Relaxed crystal structures

PtV2O6 (P-1), relaxed in r2SCAN:
{"group": "P-1", "cell": {"a": 5.065, "b": 3.614, "c": 6.634, "alpha": 98.99, "beta": 102.38, "gamma": 112.86}, "sites": [["Pt", "1a", 0, 0, 0], ["V", "2i", 0.3682, 0.2325, 0.6394], ["O", "2i", 0.0433, 0.0583, 0.7137], ["O", "2i", 0.6498, 0.4668, 0.8646], ["O", "2i", 0.6183, 0.2906, 0.434]]}

CuVO3 (R3c), relaxed in r2SCAN+U:
{"group": "R3c", "cell": {"a": 4.989, "c": 13.639}, "sites": [["V", "6a", 0, 0, 0], ["Cu", "6a", 0, 0, 0.285], ["O", "18b", 0.0422, 0.3372, 0.0593]]}
